Relaxed structures: P4/mbm Nb3B2(100) on Fm-3m TiN(100)

4 cells of Nb3B2(100) on 9 of TiN(100), with [012] along [011]; the film is strained by +2.5% and −3.5% in the plane and +0.8% along its normal. The learned potential PET-MAD placed the film on the substrate, for up to three pairs of terminations. DFT then relaxed up to 6 Å on each side of the interface, with the rest of the substrate held and the rest of the film rigid, and the same atoms of each slab alone.

The strained slab of P4/mbm Nb3B2(100) alone (32 B and 48 Nb atoms), relaxed in r2SCAN+rVV10:
80
Lattice="8.9787 0 0 0 8.9787 0 0 0 25.6" pbc="T T F"
Nb 4.622 0.623 7.065
Nb 6.867 2.867 7.065
Nb 0.133 5.112 7.065
Nb 2.377 7.356 7.065
B 3.02 2.225 7.876
B 5.264 4.47 7.876
B 7.509 6.714 7.876
B 0.775 8.959 7.876
Nb 7.328 0.161 8.124
Nb 0.594 2.405 8.124
Nb 2.839 4.65 8.124
Nb 5.084 6.895 8.124
Nb 2.848 0.152 9.038
Nb 5.092 2.397 9.038
Nb 7.337 4.642 9.038
Nb 0.603 6.886 9.038
B 5.236 0.009 9.409
B 7.481 2.253 9.409
B 0.747 4.498 9.409
B 2.991 6.743 9.409
Nb 0.226 0.529 10.145
Nb 2.47 2.774 10.145
Nb 4.715 5.019 10.145
Nb 6.96 7.264 10.145
B 4.268 0.976 10.821
B 6.513 3.221 10.821
B 8.758 5.465 10.821
B 2.024 7.71 10.821
Nb 6.658 0.831 11.246
Nb 8.903 3.076 11.246
Nb 2.169 5.32 11.246
Nb 4.413 7.565 11.246
Nb 2.17 0.83 12.125
Nb 4.415 3.075 12.125
Nb 6.659 5.32 12.125
Nb 8.904 7.564 12.125
B 8.755 0.975 12.6
B 2.021 3.22 12.6
B 4.266 5.465 12.6
B 6.511 7.709 12.6
Nb 4.733 0.513 13.261
Nb 6.978 2.758 13.261
Nb 0.244 5.003 13.261
Nb 2.488 7.247 13.261
B 0.714 0.043 13.891
B 2.959 2.288 13.891
B 5.203 4.533 13.891
B 7.448 6.778 13.891
Nb 7.284 0.205 14.38
Nb 0.55 2.45 14.38
Nb 2.795 4.694 14.38
Nb 5.04 6.939 14.38
Nb 2.817 0.183 15.226
Nb 5.062 2.428 15.226
Nb 7.307 4.673 15.226
Nb 0.572 6.917 15.226
B 5.196 0.048 15.747
B 7.441 2.293 15.747
B 0.707 4.538 15.747
B 2.951 6.782 15.747
Nb 0.237 0.52 16.314
Nb 2.482 2.764 16.314
Nb 4.726 5.009 16.314
Nb 6.971 7.254 16.314
B 4.228 1.017 16.991
B 6.473 3.261 16.991
B 8.717 5.506 16.991
B 1.983 7.751 16.991
Nb 6.62 0.871 17.545
Nb 8.865 3.115 17.545
Nb 2.131 5.36 17.545
Nb 4.376 7.605 17.545
Nb 2.088 0.91 18.292
Nb 4.332 3.155 18.292
Nb 6.577 5.399 18.292
Nb 8.822 7.644 18.292
B 8.775 0.956 18.511
B 2.042 3.2 18.511
B 4.286 5.445 18.511
B 6.531 7.69 18.511

The interface (32 B, 54 N, 48 Nb and 54 Ti atoms), relaxed in r2SCAN+rVV10:
188
Lattice="8.9787 0 0 0 8.9787 0 0 0 38.4" pbc="T T F"
N 0.001 0 7.257
N 2.994 0 7.257
N 5.987 0 7.257
N 0.001 2.993 7.257
N 2.994 2.993 7.257
N 5.987 2.993 7.257
N 0.001 5.985 7.257
N 2.994 5.985 7.257
N 5.987 5.985 7.257
Ti 1.496 1.494 7.439
Ti 4.489 1.494 7.439
Ti 7.482 1.494 7.439
Ti 1.496 4.487 7.439
Ti 4.489 4.487 7.439
Ti 7.482 4.487 7.439
Ti 1.496 7.48 7.439
Ti 4.489 7.48 7.439
Ti 7.482 7.48 7.439
N 1.496 1.495 9.42
N 4.489 1.495 9.42
N 7.482 1.495 9.42
Ti 2.991 2.991 9.441
Ti 5.984 2.991 9.441
Ti 8.976 2.991 9.441
N 1.496 4.488 9.42
N 4.489 4.488 9.42
N 7.482 4.488 9.42
Ti 2.991 5.984 9.441
Ti 5.984 5.984 9.441
Ti 8.976 5.984 9.441
N 1.496 7.481 9.42
N 4.489 7.481 9.42
N 7.482 7.481 9.42
Ti 2.991 8.977 9.441
Ti 5.984 8.977 9.441
Ti 8.976 8.977 9.441
Ti 1.494 1.496 11.521
Ti 4.487 1.496 11.521
Ti 7.48 1.496 11.521
Ti 1.494 4.489 11.521
Ti 4.487 4.489 11.521
Ti 7.48 4.489 11.521
Ti 1.494 7.482 11.521
Ti 4.487 7.482 11.521
Ti 7.48 7.482 11.521
N -0.001 2.992 11.55
N 2.992 2.992 11.55
N 5.985 2.992 11.55
N -0.001 5.984 11.55
N 2.992 5.984 11.55
N 5.985 5.984 11.55
N -0.001 8.977 11.55
N 2.992 8.977 11.55
N 5.985 8.977 11.55
Ti 5.992 0.017 13.601
N 1.495 1.496 13.648
N 4.475 1.498 13.64
N 7.479 1.5 13.632
N 1.491 4.49 13.632
N 4.493 4.493 13.633
Ti 2.974 5.978 13.601
N 1.493 7.494 13.64
N 4.481 7.488 13.618
N 7.476 7.476 13.633
Ti 2.984 0.007 13.668
Ti 8.955 0.013 13.677
Ti 0.008 2.983 13.67
Ti 2.978 3.014 13.677
Ti 5.984 2.966 13.676
N 7.479 4.49 13.651
Ti 0.025 5.985 13.676
Ti 5.973 5.996 13.667
N 2.977 0.013 15.74
Ti 7.435 1.468 15.739
N 3.001 2.984 15.748
Ti 1.522 4.534 15.739
Ti 7.499 4.471 15.703
Ti 4.461 4.553 15.75
N 3 6.01 15.709
N 5.998 5.972 15.744
Ti 4.488 7.481 15.721
Ti 7.417 7.509 15.75
N 0.007 8.968 15.748
N 5.959 8.97 15.709
Ti 1.457 1.534 15.787
Ti 4.535 1.463 15.757
N 5.982 3.011 15.786
N 8.958 5.987 15.786
Ti 1.528 7.434 15.757
N 8.964 3.005 15.854
Ti 5.992 2.787 17.829
Ti 3.018 3.248 17.759
N 4.529 4.559 17.842
Ti 0.204 5.977 17.829
Ti 5.852 6.117 17.781
N 7.411 7.44 17.842
Ti 3.039 8.93 17.752
Ti 8.721 8.951 17.759
N 7.425 1.442 17.888
N 4.464 1.47 17.907
N 1.548 4.544 17.887
N 1.52 7.505 17.907
N 4.455 7.514 17.867
N 1.535 1.456 18.003
Ti 0.101 2.889 17.978
N 7.448 4.521 18.586
Ti 3.058 6.013 18.621
Ti 5.956 8.912 18.621
Nb 3.304 1.856 19.925
Nb 5.386 4.354 19.898
Nb 7.616 6.584 19.898
Nb 1.135 8.667 19.925
B 3.106 4.253 20.362
B 5.385 6.585 20.363
B 7.717 8.864 20.361
B 0.896 2.095 20.452
Nb 8.132 3.839 20.636
Nb 5.949 1.671 20.861
Nb 1.32 6.021 20.862
Nb 3.654 8.316 20.863
B 4.083 3.366 21.597
B 6.335 5.635 21.638
B 8.604 7.887 21.597
B 1.827 1.164 21.651
Nb 3.884 5.816 22.012
Nb 6.154 8.086 22.012
Nb 8.414 1.319 22.06
Nb 1.672 3.556 22.06
Nb 3.942 1.301 22.891
Nb 6.188 3.541 22.878
Nb 8.429 5.782 22.878
Nb 1.69 8.028 22.891
B 6.325 1.157 23.344
B 8.552 3.418 23.324
B 1.834 5.645 23.344
B 4.075 7.894 23.339
Nb 1.37 1.621 24.037
Nb 3.616 3.864 24.023
Nb 5.85 6.119 24.015
Nb 8.105 8.354 24.023
B 5.383 2.1 24.663
B 7.626 4.343 24.654
B 0.891 6.587 24.663
B 3.138 8.832 24.674
Nb 7.782 1.944 25.127
Nb 1.048 4.188 25.127
Nb 3.293 6.433 25.127
Nb 5.537 8.678 25.127
Nb 3.294 1.94 26.011
Nb 5.539 4.185 26.011
Nb 7.784 6.43 26.011
Nb 1.05 8.674 26.011
B 0.901 2.09 26.466
B 3.146 4.335 26.466
B 5.39 6.579 26.466
B 7.635 8.824 26.466
Nb 5.865 1.617 27.112
Nb 8.109 3.862 27.112
Nb 1.375 6.106 27.112
Nb 3.62 8.351 27.112
B 1.837 1.155 27.785
B 4.082 3.4 27.785
B 6.326 5.644 27.785
B 8.571 7.889 27.785
Nb 8.439 1.287 28.231
Nb 1.704 3.532 28.231
Nb 3.949 5.777 28.231
Nb 6.194 8.021 28.231
Nb 3.938 1.299 29.083
Nb 6.183 3.544 29.083
Nb 8.427 5.788 29.083
Nb 1.693 8.033 29.083
B 6.397 1.086 29.49
B 8.641 3.33 29.49
B 1.907 5.575 29.49
B 4.152 7.82 29.49
Nb 1.382 1.611 30.349
Nb 3.627 3.856 30.349
Nb 5.871 6.101 30.349
Nb 8.116 8.345 30.349
B 5.481 2.002 30.68
B 7.726 4.246 30.68
B 0.992 6.491 30.68
B 3.236 8.736 30.68
Nb 7.674 2.054 31.187
Nb 0.94 4.299 31.187
Nb 3.185 6.543 31.187
Nb 5.429 8.788 31.187

The strained slab of P4/mbm Nb3B2(100) alone (32 B and 48 Nb atoms), relaxed in r2SCAN+rVV10:
80
Lattice="8.9787 0 0 0 8.9787 0 0 0 25.6" pbc="T T F"
Nb 0.631 0.117 7.186
Nb 2.876 2.362 7.186
Nb 5.121 4.607 7.186
Nb 7.365 6.851 7.186
B 7.411 0.072 7.668
B 0.677 2.317 7.668
B 2.921 4.562 7.668
B 5.166 6.806 7.668
Nb 5.571 1.912 8.026
Nb 7.815 4.157 8.026
Nb 1.081 6.402 8.026
Nb 3.326 8.646 8.026
B 1.587 1.406 8.884
B 3.832 3.651 8.884
B 6.077 5.896 8.884
B 8.321 8.14 8.884
Nb 8.082 1.646 9.266
Nb 1.348 3.891 9.266
Nb 3.592 6.135 9.266
Nb 5.837 8.38 9.266
Nb 3.625 1.613 10.119
Nb 5.87 3.858 10.119
Nb 8.114 6.103 10.119
Nb 1.38 8.347 10.119
B 5.994 1.489 10.563
B 8.239 3.734 10.563
B 1.505 5.978 10.563
B 3.749 8.223 10.563
Nb 1.042 1.952 11.256
Nb 3.286 4.196 11.256
Nb 5.531 6.441 11.256
Nb 7.776 8.686 11.256
B 2.812 0.181 11.898
B 5.057 2.426 11.898
B 7.301 4.67 11.898
B 0.567 6.915 11.898
Nb 5.209 0.03 12.359
Nb 7.454 2.274 12.359
Nb 0.719 4.519 12.359
Nb 2.964 6.764 12.359
Nb 0.721 0.026 13.243
Nb 2.966 2.271 13.243
Nb 5.21 4.516 13.243
Nb 7.455 6.761 13.243
B 7.306 0.176 13.698
B 0.572 2.421 13.698
B 2.817 4.665 13.698
B 5.062 6.91 13.698
Nb 5.536 1.948 14.344
Nb 7.781 4.192 14.344
Nb 1.047 6.437 14.344
Nb 3.291 8.682 14.344
B 1.508 1.486 15.017
B 3.753 3.73 15.017
B 5.998 5.975 15.017
B 8.242 8.22 15.017
Nb 8.11 1.618 15.463
Nb 1.376 3.863 15.463
Nb 3.621 6.107 15.463
Nb 5.865 8.352 15.463
Nb 3.609 1.63 16.315
Nb 5.854 3.875 16.315
Nb 8.099 6.119 16.315
Nb 1.365 8.364 16.315
B 6.068 1.417 16.722
B 8.313 3.661 16.722
B 1.579 5.906 16.722
B 3.823 8.151 16.722
Nb 1.053 1.942 17.581
Nb 3.298 4.187 17.581
Nb 5.543 6.432 17.581
Nb 7.787 8.676 17.581
B 2.908 0.088 17.911
B 5.152 2.332 17.911
B 7.397 4.577 17.911
B 0.663 6.822 17.911
Nb 5.101 0.14 18.419
Nb 7.346 2.385 18.419
Nb 0.611 4.629 18.419
Nb 2.856 6.874 18.419

The interface (32 B, 54 N, 48 Nb and 54 Ti atoms), relaxed in r2SCAN+rVV10:
188
Lattice="8.9787 0 0 0 8.9787 0 0 0 38.4" pbc="T T F"
N 0.001 0 7.206
N 2.994 0 7.206
N 5.987 0 7.206
N 0.001 2.993 7.206
N 2.994 2.993 7.206
N 5.987 2.993 7.206
N 0.001 5.985 7.206
N 2.994 5.985 7.206
N 5.987 5.985 7.206
Ti 1.496 1.494 7.389
Ti 4.489 1.494 7.389
Ti 7.482 1.494 7.389
Ti 1.496 4.487 7.389
Ti 4.489 4.487 7.389
Ti 7.482 4.487 7.389
Ti 1.496 7.48 7.389
Ti 4.489 7.48 7.389
Ti 7.482 7.48 7.389
N 1.496 1.495 9.37
N 4.489 1.495 9.37
N 7.482 1.495 9.37
Ti 2.991 2.991 9.39
Ti 5.984 2.991 9.39
Ti 8.976 2.991 9.39
N 1.496 4.488 9.37
N 4.489 4.488 9.37
N 7.482 4.488 9.37
Ti 2.991 5.984 9.39
Ti 5.984 5.984 9.39
Ti 8.976 5.984 9.39
N 1.496 7.481 9.37
N 4.489 7.481 9.37
N 7.482 7.481 9.37
Ti 2.991 8.977 9.39
Ti 5.984 8.977 9.39
Ti 8.976 8.977 9.39
Ti 1.494 1.496 11.47
Ti 4.487 1.496 11.47
Ti 7.48 1.496 11.47
N -0.001 2.992 11.499
N 2.992 2.992 11.499
N 5.985 2.992 11.499
Ti 1.494 4.489 11.47
Ti 4.487 4.489 11.47
Ti 7.48 4.489 11.47
N -0.001 5.984 11.499
N 2.992 5.984 11.499
N 5.985 5.984 11.499
Ti 1.494 7.482 11.47
Ti 4.487 7.482 11.47
Ti 7.48 7.482 11.47
N -0.001 8.977 11.499
N 2.992 8.977 11.499
N 5.985 8.977 11.499
Ti 2.986 0.005 13.595
Ti 5.982 0.014 13.599
Ti 8.965 0.001 13.6
N 1.491 1.5 13.586
N 4.482 1.506 13.579
N 7.487 1.5 13.609
Ti 2.989 3.004 13.601
Ti 5.989 2.987 13.607
Ti 8.975 2.994 13.624
N 1.49 4.482 13.608
N 4.49 4.495 13.567
N 7.472 4.497 13.583
Ti 0.003 5.98 13.607
Ti 2.977 5.987 13.599
Ti 5.981 5.988 13.551
N 1.484 7.487 13.579
N 4.488 7.482 13.564
N 7.474 7.48 13.567
N 2.99 0.001 15.667
N 5.982 0.021 15.678
Ti 1.475 1.515 15.684
Ti 4.503 1.51 15.692
Ti 7.507 1.506 15.734
N 3 3.005 15.736
N 5.985 2.996 15.702
N 8.963 3.006 15.713
Ti 1.484 4.462 15.73
Ti 4.488 4.54 15.655
Ti 7.453 4.515 15.725
N 2.968 5.987 15.678
N 5.982 5.986 15.677
N 8.973 5.984 15.703
Ti 1.48 7.467 15.692
Ti 4.506 7.462 15.651
Ti 7.429 7.48 15.655
N 8.964 8.969 15.736
Ti 2.923 0.07 17.645
Ti 5.905 3.167 17.711
Ti 3.107 6.037 17.729
Ti 8.802 6.062 17.712
N 4.42 7.547 17.725
Ti 5.932 8.86 17.731
Ti 0.095 2.894 17.755
Ti 3.029 2.918 17.829
N 4.487 4.504 17.763
N 7.465 7.481 17.765
Ti 0.073 8.938 17.829
N 1.525 1.464 17.902
N 4.541 1.526 17.873
N 7.466 4.502 17.864
N 1.464 7.428 17.874
N 7.454 1.504 18.062
N 1.485 4.516 18.07
Ti 5.866 6.101 18.26
B 8.048 1.53 19.47
B 1.458 3.912 19.474
B 3.81 5.98 19.898
B 5.979 8.154 19.898
Nb 5.713 1.574 19.963
Nb 7.825 4.137 19.973
Nb 1.413 6.244 19.962
Nb 3.734 8.224 20.01
Nb 1.415 1.569 20.462
Nb 3.695 3.833 20.78
Nb 8.129 8.267 20.776
Nb 5.885 6.077 20.985
B 3.748 1.417 21.305
B 1.566 8.212 21.303
B 5.997 3.686 21.369
B 8.276 5.965 21.368
Nb 7.768 1.959 21.849
Nb 1.024 4.193 21.851
Nb 3.26 6.443 22.034
Nb 5.518 8.702 22.034
B 0.567 0.203 22.484
B 2.779 2.416 22.486
B 5.049 4.626 22.636
B 7.336 6.913 22.635
Nb 2.931 0.05 23.077
Nb 5.187 2.259 23.067
Nb 7.462 4.5 23.1
Nb 0.723 6.774 23.066
Nb 7.478 0.03 23.912
Nb 0.716 2.267 23.871
Nb 2.953 4.483 23.912
Nb 5.216 6.746 23.961
B 5.052 0.175 24.415
B 7.301 2.413 24.373
B 0.568 4.659 24.373
B 2.807 6.908 24.415
Nb 3.273 1.954 25.06
Nb 5.517 4.198 25.06
Nb 7.762 6.443 25.06
Nb 1.028 8.688 25.06
B 8.229 1.49 25.72
B 1.495 3.735 25.72
B 3.74 5.98 25.72
B 5.984 8.224 25.72
Nb 5.838 1.632 26.158
Nb 8.082 3.877 26.158
Nb 1.348 6.121 26.158
Nb 3.593 8.366 26.158
Nb 1.348 1.634 27.05
Nb 3.592 3.878 27.05
Nb 5.837 6.123 27.05
Nb 8.082 8.368 27.05
B 3.731 1.496 27.478
B 5.975 3.741 27.478
B 8.22 5.985 27.478
B 1.486 8.23 27.478
Nb 7.769 1.948 28.171
Nb 1.035 4.192 28.171
Nb 3.28 6.437 28.171
Nb 5.525 8.682 28.171
B 0.522 0.214 28.869
B 2.766 2.459 28.869
B 5.011 4.704 28.869
B 7.256 6.948 28.869
Nb 2.906 0.075 29.248
Nb 5.151 2.319 29.248
Nb 7.395 4.564 29.248
Nb 0.661 6.809 29.248
Nb 7.402 0.069 30.143
Nb 0.668 2.314 30.143
Nb 2.913 4.559 30.143
Nb 5.157 6.803 30.143
B 4.965 0.261 30.403
B 7.21 2.506 30.403
B 0.476 4.75 30.403
B 2.721 6.995 30.403
Nb 3.384 1.838 31.223
Nb 5.629 4.083 31.223
Nb 7.873 6.327 31.223
Nb 1.139 8.572 31.223

The strained slab of P4/mbm Nb3B2(100) alone (32 B and 48 Nb atoms), relaxed in r2SCAN+rVV10:
80
Lattice="8.9787 0 0 0 8.9787 0 0 0 25.6" pbc="T T F"
B 8.222 1.492 7.052
B 1.488 3.736 7.052
B 3.733 5.981 7.052
B 5.978 8.226 7.052
Nb 5.927 1.542 7.293
Nb 8.172 3.787 7.293
Nb 1.438 6.031 7.293
Nb 3.682 8.276 7.293
Nb 1.384 1.596 8.036
Nb 3.629 3.841 8.036
Nb 5.873 6.085 8.036
Nb 8.118 8.33 8.036
B 3.781 1.444 8.565
B 6.026 3.688 8.565
B 8.27 5.933 8.565
B 1.536 8.178 8.565
Nb 7.751 1.963 9.265
Nb 1.017 4.207 9.265
Nb 3.262 6.452 9.265
Nb 5.507 8.697 9.265
B 0.553 0.182 9.829
B 2.798 2.426 9.829
B 5.043 4.671 9.829
B 7.287 6.916 9.829
Nb 2.924 0.056 10.359
Nb 5.169 2.3 10.359
Nb 7.413 4.545 10.359
Nb 0.679 6.79 10.359
Nb 7.447 0.023 11.207
Nb 0.713 2.267 11.207
Nb 2.957 4.512 11.206
Nb 5.202 6.757 11.206
B 5.033 0.191 11.684
B 7.278 2.436 11.684
B 0.543 4.68 11.684
B 2.788 6.925 11.684
Nb 3.257 1.967 12.348
Nb 5.502 4.212 12.348
Nb 7.746 6.456 12.348
Nb 1.012 8.701 12.348
B 8.213 1.504 13.008
B 1.479 3.748 13.008
B 3.724 5.993 13.008
B 5.969 8.238 13.008
Nb 5.822 1.645 13.446
Nb 8.067 3.89 13.446
Nb 1.333 6.134 13.446
Nb 3.577 8.379 13.446
Nb 1.332 1.647 14.337
Nb 3.577 3.892 14.337
Nb 5.822 6.136 14.337
Nb 8.066 8.381 14.337
B 3.715 1.509 14.766
B 5.96 3.754 14.766
B 8.204 5.998 14.766
B 1.47 8.243 14.766
Nb 7.754 1.961 15.459
Nb 1.02 4.205 15.459
Nb 3.264 6.45 15.459
Nb 5.509 8.695 15.459
B 0.506 0.227 16.157
B 2.751 2.472 16.157
B 4.995 4.717 16.157
B 7.24 6.961 16.157
Nb 2.89 0.088 16.535
Nb 5.135 2.333 16.535
Nb 7.38 4.577 16.535
Nb 0.646 6.822 16.535
Nb 7.386 0.083 17.43
Nb 0.652 2.327 17.43
Nb 2.897 4.572 17.43
Nb 5.142 6.817 17.43
B 4.95 0.274 17.691
B 7.194 2.519 17.691
B 0.46 4.764 17.691
B 2.705 7.008 17.691
Nb 3.368 1.851 18.51
Nb 5.613 4.096 18.51
Nb 7.858 6.34 18.51
Nb 1.124 8.585 18.51
